Relaxed structures from a DFT study of the 180° domain wall on (11-20) in wurtzite Al0.917In0.083N

They can include metastable forms and reference structures, such as a clean host or a free molecule. Learned potentials proposed many of the starting structures, and made any amorphous part.

The alloy with the wall at one place (Al110In10N120), relaxed in r2SCAN+rVV10:
240
Lattice="10.0804 0 -0.0011 0 10.8674 0.0043 -0.0027 2.7254 23.6057" pbc="T T T"
N 5.293 10.122 0.637
N 7.907 3 0.814
Al 9.829 3.018 0.845
N 0.328 4.788 0.836
Al 2.235 4.79 0.843
N 5.373 4.822 0.831
Al 7.306 4.78 0.785
N 7.957 8.236 0.809
N 2.805 8.418 0.823
Al 4.735 8.404 0.793
Al 9.844 8.375 0.826
N 0.241 10.204 0.825
Al 2.19 10.185 0.82
In 7.463 10.226 0.777
N 2.815 3.018 0.866
Al 4.747 3.06 0.868
N 7.957 5.761 2.233
Al 4.712 5.726 2.338
N 5.363 7.515 2.338
Al 7.281 7.497 2.349
In 4.765 0.279 2.367
Al 9.848 0.285 2.422
N 0.315 2.098 2.385
Al 2.189 2.099 2.383
Al 7.336 2.119 2.397
N 5.45 2.269 2.404
N 2.818 5.721 2.371
Al 9.835 5.713 2.362
N 0.36 7.511 2.388
Al 2.245 7.521 2.378
N 2.635 11.134 2.387
N 7.946 0.351 2.546
Al 2.25 4.803 3.948
N 5.143 4.815 3.909
Al 4.782 8.379 3.929
N 7.907 8.405 3.914
Al 9.807 8.414 3.932
N 7.979 2.85 3.99
N 2.811 2.972 3.953
Al 4.716 3.008 3.957
Al 9.849 2.978 3.973
N 0.325 4.805 3.953
In 7.262 4.813 3.974
N 2.863 8.42 3.951
N 0.32 10.217 3.983
Al 2.216 10.216 3.981
Al 7.333 10.218 4.023
N 5.438 10.133 4.115
N 5.442 7.397 5.378
N 0.358 2.075 5.537
Al 2.255 2.078 5.529
N 5.374 2.097 5.482
Al 7.3 2.054 5.534
N 2.804 5.718 5.538
Al 4.711 5.683 5.484
Al 9.852 5.718 5.535
N 0.317 7.53 5.497
Al 2.203 7.523 5.501
Al 7.332 7.537 5.506
N 2.86 11.136 5.524
Al 9.813 11.149 5.528
Al 4.781 11.175 5.538
N 7.924 11.141 5.555
N 7.991 5.804 5.677
N 5.443 4.722 6.923
N 2.866 2.999 7.086
Al 4.784 2.971 7.062
N 7.902 2.986 7.087
Al 9.813 2.978 7.087
N 0.313 4.779 7.087
Al 2.201 4.787 7.083
Al 7.336 4.8 7.105
N 2.661 8.435 7.083
Al 9.808 8.444 7.058
In 4.786 8.478 7.072
N 7.883 8.473 7.055
N 0.313 10.258 7.093
Al 2.211 10.267 7.095
Al 7.332 10.292 7.114
N 5.45 10.468 7.124
N 0.271 7.513 8.623
Al 2.157 7.525 8.649
Al 7.383 7.554 8.638
N 2.862 11.159 8.648
Al 9.816 11.167 8.647
N 0.35 2.093 8.652
Al 2.26 2.098 8.653
N 5.372 2.148 8.679
Al 7.292 2.107 8.652
N 2.658 5.708 8.661
In 4.783 5.68 8.688
N 7.881 5.698 8.695
Al 9.809 5.688 8.656
Al 4.774 11.215 8.689
N 7.913 11.197 8.661
N 5.525 7.628 8.841
N 8.004 8.579 10.072
N 2.857 2.99 10.231
N 7.913 2.957 10.219
Al 9.809 2.967 10.224
N 0.32 4.758 10.213
Al 2.2 4.772 10.24
N 2.829 8.44 10.185
Al 9.863 8.467 10.178
N 0.368 10.263 10.188
Al 2.257 10.256 10.215
N 5.371 10.274 10.238
Al 7.284 10.298 10.195
Al 4.764 2.975 10.281
Al 7.324 4.74 10.257
Al 4.736 8.486 10.282
N 5.446 4.706 10.431
Al 9.867 5.69 11.749
N 0.345 7.481 11.689
Al 2.288 7.491 11.739
In 7.369 7.517 11.744
Al 9.786 11.155 11.706
Al 2.258 2.046 11.766
N 0.331 2.055 11.77
N 5.361 2.061 11.795
Al 7.283 2.074 11.765
N 7.98 5.554 11.771
N 2.809 5.691 11.765
Al 4.733 5.724 11.821
N 5.17 7.538 11.835
N 2.856 11.144 11.765
Al 4.784 11.173 11.782
N 7.861 11.173 11.755
Al 0.417 8.396 13.333
N 9.842 10.117 13.257
Al 0.438 3.036 13.397
N 2.357 2.985 13.414
Al 5.464 3.033 13.414
N 7.376 3.012 13.408
Al 8.035 4.748 13.441
Al 2.914 4.772 13.43
N 4.832 4.788 13.441
N 9.963 4.789 13.4
N 2.345 8.432 13.403
Al 2.982 10.2 13.407
N 4.884 10.243 13.419
Al 7.945 10.251 13.417
Al 5.417 8.468 13.452
N 7.296 8.538 13.577
N 9.825 7.426 14.777
N 4.894 2.104 14.95
Al 0.432 5.689 14.936
Al 5.469 5.703 14.938
N 7.376 5.7 14.947
Al 2.987 7.508 14.932
N 4.872 7.499 14.947
In 0.431 11.186 14.934
Al 5.478 11.167 14.949
Al 3.004 2.11 14.954
Al 7.954 2.136 14.959
N 9.831 2.298 14.955
N 2.334 5.724 14.961
Al 7.95 7.51 14.969
N 2.547 11.149 14.963
N 7.392 11.192 14.967
N 2.337 3.007 16.509
Al 5.468 3.014 16.504
N 7.374 3.022 16.528
Al 0.421 3.054 16.538
Al 2.948 4.813 16.519
N 4.856 4.795 16.476
Al 7.986 4.82 16.526
N 9.9 4.852 16.539
In 0.422 8.402 16.529
N 2.537 8.442 16.511
Al 5.472 8.405 16.499
N 4.948 10.242 16.54
Al 3.046 10.253 16.545
N 7.399 8.409 16.565
Al 7.896 10.261 16.565
N 9.752 10.342 16.69
N 4.844 2.113 18.035
Al 5.466 5.665 18.026
N 4.838 7.422 17.964
Al 2.937 2.103 18.074
Al 7.986 2.113 18.071
N 9.902 2.132 18.096
Al 0.435 5.678 18.13
N 2.33 5.708 18.083
N 7.378 5.706 18.095
Al 2.962 7.5 18.089
Al 8.005 7.5 18.127
Al 0.424 11.201 18.139
N 2.332 11.162 18.063
Al 5.465 11.213 18.087
N 7.359 11.186 18.131
N 9.878 7.417 18.272
N 4.794 4.726 19.499
Al 5.452 2.979 19.598
N 7.373 3.015 19.612
Al 2.911 4.789 19.64
Al 8.036 4.8 19.632
N 2.361 8.448 19.649
Al 0.43 2.988 19.671
N 2.329 2.979 19.654
N 9.939 4.777 19.681
Al 0.437 8.447 19.704
In 5.468 8.495 19.66
N 7.586 8.471 19.678
Al 2.903 10.293 19.657
Al 8.037 10.294 19.665
N 9.944 10.276 19.69
N 4.781 10.475 19.656
Al 0.442 5.707 21.245
N 2.353 5.698 21.24
N 7.598 5.762 21.191
Al 8.098 7.555 21.235
N 2.325 11.175 21.24
Al 5.452 11.219 21.247
N 7.375 11.176 21.235
Al 2.936 12.972 21.233
N 4.837 13.006 21.187
Al 7.981 12.984 21.164
N 9.884 12.96 21.229
In 5.479 5.687 21.251
Al 2.868 7.539 21.269
N 9.985 7.529 21.275
Al 0.435 11.17 21.253
N 4.712 7.613 21.395
N 7.344 3.153 22.568
Al 5.435 3.018 22.721
Al 8.054 4.841 22.746
N 7.379 8.429 22.729
Al 8.005 10.188 22.735
Al 0.398 3.015 22.77
N 2.304 2.991 22.784
Al 2.888 4.774 22.829
N 9.959 4.805 22.807
Al 0.435 8.464 22.803
N 2.326 8.465 22.81
Al 5.45 8.506 22.811
Al 2.916 10.229 22.762
N 9.931 10.227 22.756
N 4.84 10.255 22.752
N 4.778 4.709 22.959

The alloy with the wall at one place (Al110In10N120), relaxed in r2SCAN+rVV10:
240
Lattice="10.0804 0 -0.0004 0 10.8674 0.0043 -0.0011 2.7254 23.6054" pbc="T T T"
N 0.408 10.135 0.681
N 2.851 3.012 0.803
Al 4.755 3.004 0.831
N 7.885 2.963 0.838
Al 9.813 3.046 0.797
N 0.325 4.797 0.784
Al 2.253 4.779 0.827
N 2.881 8.43 0.811
Al 4.77 8.431 0.82
Al 9.865 8.413 0.779
Al 2.299 10.207 0.792
N 5.331 10.207 0.82
Al 7.267 4.721 0.861
N 5.351 4.762 0.875
Al 7.24 10.226 0.857
N 7.951 8.524 0.996
N 0.42 7.417 2.212
In 9.796 0.322 2.345
Al 9.812 5.682 2.326
Al 2.289 7.495 2.335
N 5.345 7.493 2.334
N 2.842 0.291 2.353
Al 4.752 0.278 2.357
N 7.677 0.297 2.404
Al 2.277 2.122 2.358
N 5.331 2.084 2.365
Al 7.226 2.108 2.376
N 0.405 2.3 2.36
N 2.859 5.691 2.37
Al 4.753 5.692 2.366
N 7.895 5.716 2.356
Al 7.239 7.508 2.39
N 2.855 3.005 3.942
Al 4.759 3.002 3.917
N 7.895 3.007 3.915
Al 9.814 3.048 3.944
N 0.328 4.846 3.943
Al 2.24 4.807 3.937
N 5.379 4.783 3.893
Al 7.289 4.809 3.928
N 2.833 8.4 3.943
Al 4.756 8.396 3.901
In 9.803 8.396 3.943
N 5.282 10.23 3.95
N 7.686 8.436 3.958
Al 7.184 10.246 3.969
Al 2.329 10.252 3.967
N 0.475 10.337 4.102
N 5.38 2.102 5.45
Al 4.761 5.651 5.441
N 5.385 7.409 5.369
N 0.334 2.126 5.502
Al 2.247 2.103 5.499
Al 7.29 2.096 5.468
N 2.85 5.69 5.512
N 7.903 5.706 5.486
Al 9.798 5.674 5.535
Al 2.227 7.49 5.527
Al 7.263 7.491 5.514
N 2.867 11.17 5.541
Al 4.761 11.201 5.493
N 7.901 11.16 5.477
Al 9.808 11.197 5.552
N 0.356 7.411 5.684
N 5.439 4.712 6.91
Al 4.775 2.969 7.018
N 7.899 2.971 7.025
Al 7.324 4.781 7.037
N 2.858 3.004 7.063
Al 9.801 2.981 7.072
N 0.29 4.773 7.091
Al 2.192 4.789 7.058
N 2.644 8.449 7.094
N 7.87 8.448 7.056
Al 9.798 8.44 7.116
In 4.76 8.485 7.066
N 0.281 10.269 7.109
Al 2.187 10.278 7.079
Al 7.332 10.289 7.064
N 5.453 10.465 7.059
N 0.36 2.081 8.617
Al 2.253 2.097 8.625
N 5.372 2.129 8.621
Al 7.284 2.103 8.589
N 2.64 5.722 8.638
N 7.877 5.718 8.617
N 2.855 11.162 8.637
Al 4.763 11.204 8.64
In 4.758 5.66 8.666
Al 9.791 5.714 8.651
N 0.257 7.532 8.69
Al 2.137 7.535 8.668
Al 7.359 7.536 8.655
N 7.897 11.168 8.66
Al 9.8 11.166 8.678
N 5.509 7.592 8.8
N 7.988 3.089 9.999
Al 9.887 3.034 10.141
N 5.334 10.226 10.135
Al 7.258 10.177 10.143
N 2.815 3.032 10.169
Al 4.743 2.979 10.175
N 0.281 4.827 10.212
Al 2.181 4.793 10.201
Al 7.342 4.804 10.196
N 2.826 8.431 10.177
N 7.923 8.447 10.18
Al 4.752 8.473 10.213
Al 9.816 8.479 10.216
N 0.339 10.243 10.193
Al 2.265 10.219 10.172
N 5.449 4.666 10.379
N 4.797 1.942 11.71
N 0.056 2.111 11.788
Al 2.876 2.053 11.813
In 7.943 2.051 11.808
N 2.316 5.736 11.836
Al 2.935 7.496 11.836
N 4.85 7.523 11.827
Al 7.991 7.526 11.82
N 7.31 10.974 11.827
N 2.37 11.12 11.834
Al 5.408 11.079 11.806
Al 0.47 11.16 11.841
N 7.439 5.737 11.872
Al 0.401 5.759 11.858
Al 5.499 5.773 11.882
N 9.915 7.54 11.864
N 7.307 8.495 13.254
Al 0.472 3.01 13.393
N 2.397 3.006 13.405
In 5.401 3.004 13.414
Al 2.915 4.848 13.384
Al 8.043 4.826 13.423
N 9.945 4.823 13.412
N 4.777 4.997 13.399
N 2.376 8.436 13.377
Al 5.427 8.44 13.357
Al 0.483 8.451 13.373
Al 2.951 10.24 13.385
N 4.837 10.235 13.376
Al 7.986 10.225 13.371
N 9.898 10.244 13.375
N 7.51 3.065 13.557
N 4.881 7.534 14.936
Al 0.427 11.144 14.944
N 2.315 11.137 14.938
Al 5.46 11.098 14.944
Al 2.911 2.069 15.004
Al 8.027 2.076 15.034
N 9.936 2.088 14.965
N 7.313 5.554 14.988
Al 0.48 5.711 14.98
N 2.366 5.715 14.98
Al 5.427 5.73 14.98
N 0.024 7.537 14.959
Al 2.95 7.53 14.961
In 7.986 7.536 14.989
N 7.394 11.134 14.957
N 4.796 1.975 15.156
N 4.785 10.143 16.392
Al 0.429 3.017 16.525
N 2.316 3.018 16.529
Al 2.948 4.806 16.536
N 4.853 4.805 16.519
N 9.892 4.819 16.526
Al 0.484 8.441 16.538
N 2.36 8.433 16.533
Al 5.424 8.407 16.511
Al 2.911 10.239 16.502
N 9.94 10.235 16.512
Al 8.038 10.265 16.535
Al 5.461 3.024 16.568
N 7.385 2.975 16.58
Al 7.977 4.777 16.554
N 7.313 8.541 16.721
N 4.787 7.427 17.966
Al 2.905 2.143 18.107
Al 8.042 2.134 18.13
N 9.941 2.126 18.097
N 4.784 2.313 18.145
Al 0.426 5.71 18.095
N 2.328 5.698 18.101
Al 5.457 5.688 18.084
N 7.384 5.737 18.1
Al 2.91 7.505 18.086
Al 8.036 7.534 18.133
N 9.939 7.525 18.082
Al 0.433 11.173 18.08
N 2.349 11.175 18.074
In 5.476 11.2 18.074
N 7.605 11.185 18.092
Al 8.095 10.271 19.646
Al 0.429 3.025 19.662
N 2.327 3.024 19.68
N 7.381 3.044 19.659
Al 5.463 3.069 19.7
Al 2.943 4.823 19.672
Al 7.986 4.828 19.661
N 9.896 4.826 19.664
N 4.862 4.86 19.693
Al 0.429 8.424 19.671
N 2.345 8.416 19.671
In 5.479 8.395 19.706
N 7.611 8.444 19.722
Al 2.855 10.261 19.676
N 9.991 10.262 19.669
N 4.703 10.328 19.805
N 7.303 11.267 21.035
Al 0.432 5.701 21.244
N 2.321 5.703 21.239
N 7.388 5.69 21.236
Al 0.46 11.188 21.24
Al 5.42 11.215 21.244
Al 2.953 12.99 21.229
N 4.85 13.009 21.247
Al 7.982 13.009 21.211
N 9.89 12.975 21.206
Al 5.474 5.685 21.288
Al 2.904 7.501 21.264
Al 8.054 7.46 21.266
N 9.948 7.508 21.251
N 2.345 11.195 21.251
N 4.765 7.398 21.413
Al 0.453 3.022 22.728
N 2.375 3.036 22.759
Al 5.448 3.02 22.791
N 7.38 2.991 22.791
Al 2.954 4.8 22.77
N 4.879 4.779 22.812
Al 7.977 4.767 22.788
N 9.901 4.787 22.781
N 7.313 8.229 22.774
Al 5.407 8.391 22.832
Al 0.462 8.469 22.765
N 2.373 8.46 22.79
Al 2.948 10.236 22.766
N 4.92 10.223 22.786
In 7.841 10.224 22.764
N 10.021 10.241 22.755

The alloy with the wall at one place (Al110In10N120), relaxed in r2SCAN+rVV10:
240
Lattice="10.0804 0 0 0 10.8674 0 -0.002 2.7348 23.6043" pbc="T T T"
N 0.407 10.135 0.683
N 2.85 3.009 0.804
Al 4.755 3.003 0.829
N 7.885 2.963 0.839
Al 9.813 3.045 0.799
N 0.326 4.795 0.784
Al 2.253 4.777 0.829
N 2.88 8.428 0.812
Al 4.77 8.431 0.818
Al 9.865 8.412 0.779
Al 2.299 10.206 0.793
N 5.33 10.207 0.818
Al 7.267 4.721 0.859
N 5.351 4.761 0.872
Al 7.239 10.225 0.857
N 7.951 8.524 0.995
N 0.419 7.416 2.213
In 9.795 0.32 2.348
Al 9.813 5.681 2.327
Al 2.288 7.493 2.336
N 5.345 7.492 2.331
N 2.84 0.288 2.356
Al 4.75 0.276 2.356
N 7.676 0.297 2.404
Al 2.276 2.12 2.358
N 5.33 2.082 2.361
Al 7.226 2.107 2.375
N 0.403 2.298 2.363
N 2.859 5.688 2.373
Al 4.752 5.69 2.361
N 7.896 5.715 2.354
Al 7.238 7.507 2.387
N 2.853 3.001 3.944
Al 4.758 2.998 3.911
N 7.894 3.006 3.917
Al 9.813 3.047 3.948
N 0.329 4.843 3.944
Al 2.24 4.804 3.942
N 5.379 4.779 3.885
Al 7.289 4.809 3.924
N 2.832 8.397 3.946
Al 4.756 8.393 3.897
In 9.802 8.394 3.945
N 5.28 10.227 3.948
N 7.685 8.436 3.956
Al 2.327 10.249 3.97
Al 7.182 10.245 3.97
N 0.472 10.336 4.106
N 5.378 2.095 5.439
Al 4.76 5.65 5.427
N 5.385 7.405 5.364
N 0.328 2.125 5.51
Al 2.239 2.097 5.498
Al 7.289 2.094 5.467
N 2.851 5.686 5.521
N 7.907 5.706 5.48
Al 9.803 5.674 5.534
Al 2.224 7.483 5.526
Al 7.263 7.492 5.511
N 2.863 11.162 5.546
Al 4.757 11.197 5.49
N 7.896 11.159 5.48
Al 9.803 11.196 5.555
N 0.355 7.412 5.688
N 5.452 4.687 6.876
Al 4.755 2.958 7.001
N 7.905 2.974 7.031
Al 7.332 4.775 7.025
In 4.735 8.493 7.049
N 7.881 8.46 7.048
N 2.849 3.001 7.061
Al 9.8 2.984 7.087
N 0.303 4.77 7.09
Al 2.203 4.787 7.085
N 2.63 8.438 7.103
Al 9.796 8.443 7.125
N 0.281 10.269 7.116
Al 2.176 10.269 7.091
Al 7.325 10.288 7.075
N 5.451 10.457 7.057
N 0.333 2.094 8.626
Al 2.264 2.075 8.605
N 5.323 2.108 8.571
Al 7.248 2.087 8.551
In 4.85 5.666 8.61
N 7.881 5.722 8.579
Al 9.817 5.719 8.623
Al 2.134 7.491 8.649
Al 7.382 7.528 8.618
N 2.831 11.158 8.62
Al 4.756 11.209 8.615
N 7.888 11.19 8.64
N 2.652 5.701 8.668
N 0.22 7.526 8.688
N 5.51 7.588 8.722
Al 9.807 11.201 8.651
N 7.297 3.125 10.105
N 2.365 3.008 10.248
Al 5.4 2.997 10.232
N 4.859 10.203 10.221
Al 0.475 3.044 10.259
Al 2.882 4.79 10.327
Al 7.967 4.831 10.252
N 9.89 4.798 10.292
N 2.305 8.436 10.276
N 7.471 8.433 10.267
Al 0.378 8.466 10.315
Al 5.535 8.478 10.311
Al 2.941 10.192 10.255
Al 7.996 10.202 10.262
N 9.912 10.256 10.29
N 4.776 4.713 10.475
N 4.802 1.962 11.658
N 0.066 2.093 11.822
Al 2.91 2.061 11.784
In 8.035 2.085 11.756
Al 0.412 5.73 11.83
N 2.297 5.741 11.838
N 7.385 5.719 11.834
Al 2.945 7.529 11.798
N 4.851 7.548 11.792
Al 8.001 7.53 11.805
N 7.309 10.996 11.794
Al 0.488 11.127 11.818
N 2.367 11.109 11.807
Al 5.428 11.082 11.769
Al 5.462 5.76 11.853
N 9.898 7.529 11.858
N 7.309 8.497 13.253
Al 0.484 3.01 13.42
N 2.411 3.002 13.403
In 5.408 3 13.401
Al 8.029 4.819 13.417
N 9.942 4.822 13.411
Al 2.914 4.852 13.4
N 4.78 5.003 13.41
Al 0.483 8.444 13.386
N 2.384 8.436 13.378
Al 5.422 8.447 13.361
Al 2.955 10.245 13.387
Al 7.98 10.236 13.366
N 9.903 10.241 13.378
N 4.849 10.254 13.367
N 7.519 3.051 13.535
N 4.882 7.539 14.936
Al 0.429 11.142 14.944
N 2.319 11.141 14.936
Al 5.464 11.104 14.94
Al 2.919 2.072 15.002
Al 8.028 2.079 15.024
N 9.939 2.087 14.976
N 7.316 5.555 14.983
Al 0.475 5.71 14.979
N 2.363 5.718 14.988
Al 5.43 5.733 14.982
N 0.023 7.535 14.965
Al 2.95 7.532 14.961
In 7.985 7.54 14.988
N 7.397 11.136 14.955
N 4.803 1.982 15.15
N 4.787 10.147 16.389
Al 0.432 3.017 16.532
N 2.319 3.019 16.53
Al 2.949 4.807 16.54
N 4.855 4.809 16.522
N 9.893 4.818 16.529
Al 0.485 8.441 16.541
N 2.361 8.434 16.534
Al 5.425 8.411 16.511
Al 2.912 10.241 16.501
N 9.942 10.235 16.514
Al 8.041 10.267 16.533
Al 5.464 3.028 16.565
N 7.387 2.977 16.575
Al 7.979 4.778 16.551
N 7.314 8.543 16.722
N 4.788 7.429 17.965
Al 2.907 2.144 18.107
Al 8.043 2.135 18.127
N 9.942 2.126 18.1
N 4.787 2.315 18.142
Al 0.426 5.71 18.097
N 2.329 5.699 18.103
Al 5.459 5.691 18.084
N 7.386 5.739 18.099
Al 2.911 7.507 18.087
Al 8.037 7.535 18.133
N 9.94 7.526 18.085
Al 0.435 11.174 18.08
N 2.35 11.176 18.074
In 5.478 11.201 18.072
N 7.606 11.187 18.09
Al 8.096 10.272 19.645
Al 0.431 3.025 19.664
N 2.328 3.024 19.681
N 7.382 3.044 19.657
Al 5.464 3.07 19.699
Al 2.944 4.824 19.673
Al 7.987 4.829 19.66
N 9.897 4.826 19.665
N 4.863 4.861 19.693
Al 0.43 8.425 19.672
N 2.346 8.417 19.672
In 5.48 8.397 19.705
N 7.612 8.445 19.722
Al 2.856 10.262 19.675
N 9.992 10.262 19.671
N 4.705 10.329 19.803
N 7.303 11.267 21.034
Al 0.432 5.701 21.245
N 2.321 5.703 21.24
N 7.388 5.69 21.236
Al 0.461 11.187 21.241
Al 5.42 11.216 21.242
Al 2.954 12.989 21.229
N 4.851 13.009 21.246
Al 7.982 13.009 21.21
N 9.891 12.975 21.208
Al 5.474 5.685 21.288
Al 2.904 7.501 21.264
Al 8.055 7.461 21.265
N 9.949 7.508 21.253
N 2.345 11.195 21.252
N 4.766 7.398 21.412
Al 0.453 3.022 22.729
N 2.375 3.035 22.761
Al 5.448 3.02 22.79
N 7.38 2.991 22.791
Al 2.953 4.799 22.771
N 4.878 4.779 22.811
Al 7.977 4.767 22.787
N 9.902 4.786 22.783
N 7.313 8.229 22.773
Al 5.407 8.391 22.83
Al 0.463 8.468 22.766
N 2.374 8.459 22.791
Al 2.947 10.235 22.766
N 4.919 10.223 22.784
In 7.842 10.224 22.763
N 10.023 10.241 22.756

The alloy with the wall at one place (Al110In10N120), relaxed in r2SCAN+rVV10:
240
Lattice="10.0804 0 0 0 10.8674 0 -0.002 2.7348 23.6043" pbc="T T T"
N 0.415 10.134 0.685
N 2.858 3.011 0.807
Al 4.762 3.004 0.835
N 7.892 2.963 0.841
Al 9.82 3.045 0.801
N 0.332 4.795 0.787
Al 2.26 4.778 0.831
N 2.888 8.43 0.814
Al 4.777 8.431 0.822
Al 9.872 8.412 0.783
Al 2.306 10.207 0.796
N 5.338 10.207 0.824
Al 7.274 4.721 0.863
N 5.359 4.762 0.878
Al 7.247 10.225 0.86
N 7.958 8.524 0.998
N 0.427 7.416 2.215
In 9.803 0.321 2.349
Al 9.82 5.681 2.33
Al 2.296 7.495 2.337
N 5.353 7.493 2.336
N 2.85 0.29 2.357
Al 4.76 0.278 2.361
N 7.684 0.297 2.405
Al 2.285 2.121 2.361
N 5.339 2.084 2.368
Al 7.234 2.107 2.377
N 0.412 2.298 2.364
N 2.867 5.69 2.373
Al 4.761 5.691 2.368
N 7.903 5.715 2.358
Al 7.246 7.508 2.391
N 2.863 3.004 3.945
Al 4.767 3.001 3.92
N 7.904 3.006 3.916
Al 9.822 3.047 3.948
N 0.336 4.844 3.946
Al 2.248 4.806 3.939
N 5.387 4.782 3.894
Al 7.297 4.808 3.929
N 2.841 8.4 3.945
Al 4.765 8.396 3.902
In 9.812 8.395 3.947
N 7.694 8.436 3.959
N 5.29 10.23 3.954
Al 7.192 10.245 3.971
Al 2.338 10.252 3.97
N 0.484 10.336 4.104
Al 4.769 5.651 5.44
N 5.394 7.409 5.368
N 0.344 2.124 5.507
Al 2.256 2.101 5.502
N 5.389 2.103 5.452
Al 7.299 2.095 5.467
N 2.858 5.689 5.513
N 7.912 5.705 5.487
Al 9.806 5.671 5.537
Al 2.235 7.488 5.527
Al 7.272 7.49 5.513
N 2.878 11.17 5.544
Al 4.771 11.203 5.498
N 7.91 11.159 5.477
Al 9.818 11.195 5.554
N 0.365 7.409 5.687
N 5.449 4.712 6.909
Al 4.783 2.969 7.021
N 7.911 2.971 7.021
Al 7.334 4.78 7.037
N 2.866 3.004 7.068
Al 9.813 2.976 7.08
N 0.298 4.768 7.094
Al 2.2 4.789 7.06
N 2.651 8.449 7.093
N 7.882 8.449 7.054
Al 9.81 8.436 7.122
In 4.766 8.49 7.061
N 0.294 10.266 7.109
Al 2.201 10.279 7.084
Al 7.343 10.289 7.067
N 5.465 10.468 7.066
N 0.368 2.079 8.632
Al 2.268 2.094 8.628
N 5.377 2.143 8.627
Al 7.297 2.108 8.579
N 2.646 5.719 8.636
N 7.879 5.714 8.616
Al 7.367 7.536 8.644
N 2.873 11.156 8.641
In 4.773 5.665 8.658
Al 9.802 5.704 8.652
N 0.259 7.528 8.695
Al 2.148 7.537 8.662
Al 4.792 11.207 8.651
N 7.905 11.164 8.658
Al 9.813 11.157 8.674
N 5.512 7.609 8.792
N 8.004 3.103 9.999
N 2.827 3.018 10.201
Al 4.739 2.983 10.205
Al 9.868 3.011 10.176
N 0.31 4.819 10.237
Al 2.188 4.809 10.225
Al 7.335 4.83 10.223
N 2.855 8.432 10.192
N 7.921 8.415 10.207
Al 4.761 8.46 10.244
N 0.369 10.223 10.199
Al 2.256 10.235 10.193
N 5.377 10.242 10.194
Al 7.292 10.191 10.187
Al 9.803 8.44 10.256
N 5.453 4.699 10.42
N 5.25 1.977 11.646
In 7.424 2.053 11.696
N 2.807 5.728 11.735
Al 2.271 7.514 11.741
Al 7.264 7.506 11.718
N 8.007 10.956 11.711
Al 4.724 11.111 11.722
N 0.319 2.077 11.757
Al 2.264 2.071 11.756
N 7.914 5.74 11.786
Al 4.737 5.764 11.785
Al 9.836 5.759 11.776
N 0.35 7.532 11.781
N 5.332 7.521 11.752
N 2.798 11.138 11.754
Al 9.896 11.116 11.757
N 7.322 8.522 13.282
Al 0.416 3.011 13.426
N 2.369 3.005 13.426
Al 2.876 4.832 13.421
Al 8.029 4.794 13.44
N 9.96 4.816 13.428
N 2.416 8.437 13.397
Al 0.506 8.46 13.422
Al 5.425 8.469 13.384
Al 2.935 10.231 13.42
N 4.85 10.248 13.384
Al 8.026 10.209 13.401
N 9.957 10.216 13.436
In 5.332 3.021 13.457
N 7.514 3.043 13.532
N 4.756 4.993 13.458
N 4.889 7.538 14.943
Al 5.469 11.1 14.939
Al 2.902 2.07 15.012
Al 8.02 2.074 15.018
N 9.927 2.079 14.984
N 7.315 5.552 14.985
Al 0.477 5.709 14.982
N 2.355 5.724 14.991
Al 5.436 5.737 14.988
N 0.023 7.528 14.969
Al 2.968 7.528 14.963
In 7.992 7.531 14.98
Al 0.441 11.143 14.963
N 2.321 11.144 14.953
N 7.398 11.134 14.952
N 4.785 1.968 15.18
N 4.794 10.144 16.394
Al 0.426 3.017 16.536
N 2.314 3.021 16.538
Al 2.949 4.808 16.544
N 4.856 4.809 16.528
N 9.891 4.818 16.533
Al 0.489 8.439 16.546
N 2.366 8.432 16.536
Al 5.434 8.41 16.517
Al 2.921 10.238 16.512
N 9.946 10.233 16.526
Al 8.044 10.264 16.537
Al 5.462 3.028 16.579
N 7.385 2.973 16.576
Al 7.978 4.775 16.556
N 7.323 8.538 16.72
N 4.792 7.429 17.97
Al 2.908 2.145 18.113
Al 8.044 2.133 18.129
N 9.943 2.125 18.105
Al 0.429 5.709 18.1
N 2.331 5.699 18.107
Al 5.461 5.69 18.091
N 7.388 5.737 18.102
Al 2.914 7.507 18.09
Al 8.041 7.534 18.135
N 9.944 7.524 18.089
Al 0.438 11.172 18.088
N 2.354 11.176 18.081
In 5.479 11.201 18.077
N 7.608 11.185 18.093
N 4.787 2.314 18.153
Al 8.1 10.271 19.648
Al 0.433 3.025 19.668
N 2.33 3.025 19.686
N 7.385 3.043 19.66
Al 5.467 3.07 19.707
Al 2.947 4.824 19.678
Al 7.991 4.828 19.663
N 9.901 4.826 19.669
N 4.866 4.861 19.699
Al 0.434 8.424 19.676
N 2.35 8.417 19.676
In 5.485 8.396 19.71
N 7.617 8.444 19.724
Al 2.861 10.262 19.681
N 9.996 10.262 19.677
N 4.709 10.329 19.808
N 7.308 11.267 21.037
Al 0.437 5.701 21.248
N 2.326 5.703 21.244
N 7.393 5.69 21.239
Al 0.466 11.187 21.245
Al 5.425 11.216 21.247
Al 2.959 12.99 21.234
Al 7.987 13.009 21.213
N 9.895 12.974 21.212
Al 5.479 5.686 21.293
Al 2.909 7.501 21.267
Al 8.06 7.46 21.268
N 9.953 7.507 21.256
N 2.35 11.195 21.256
N 4.855 13.009 21.253
N 4.771 7.398 21.417
Al 0.459 3.022 22.732
N 2.381 3.037 22.764
Al 5.454 3.02 22.795
N 7.386 2.992 22.794
Al 2.96 4.8 22.775
N 4.885 4.779 22.817
Al 7.983 4.767 22.79
N 9.907 4.786 22.785
N 7.319 8.229 22.776
Al 5.413 8.391 22.835
Al 0.469 8.469 22.769
N 2.379 8.46 22.794
Al 2.954 10.236 22.77
N 4.926 10.223 22.789
In 7.848 10.224 22.766
N 10.028 10.24 22.76
